Relaxed crystal structures

K2AgSbCl6 (Fm-3m), relaxed in r2SCAN+rVV10:
{"group": "Fm-3m", "cell": {"a": 10.51}, "sites": [["K", "8c", 0.25, 0.25, 0.25], ["Ag", "4a", 0, 0, 0], ["Sb", "4b", 0.5, 0.5, 0.5], ["Cl", "24e", 0.2502, 0, 0]]}

Cs2AgBiCl6 (Fm-3m), relaxed in r2SCANh:
{"group": "Fm-3m", "cell": {"a": 10.812}, "sites": [["Cs", "8c", 0.25, 0.25, 0.25], ["Ag", "4a", 0, 0, 0], ["Bi", "4b", 0.5, 0.5, 0.5], ["Cl", "24e", 0.2502, 0, 0]]}

Cs2AgBiCl6 (P-3m1), relaxed in r2SCAN+rVV10:
{"group": "P-3m1", "cell": {"a": 7.404, "c": 6.433}, "sites": [["Cs", "2d", "1/3", "2/3", 0.7599], ["Ag", "1a", 0, 0, 0], ["Bi", "1b", 0, 0, 0.5], ["Cl", "6i", 0.1725, 0.8275, 0.2552]]}

Rb2AgBiCl6 (I4/m), relaxed in r2SCAN+rVV10:
{"group": "I4/m", "cell": {"a": 7.329, "c": 10.934}, "sites": [["Rb", "4d", 0, 0.5, 0.25], ["Ag", "2a", 0, 0, 0], ["Bi", "2b", 0, 0, 0.5], ["Cl", "4e", 0, 0, 0.2519], ["Cl", "8h", 0.1828, 0.3127, 0]]}
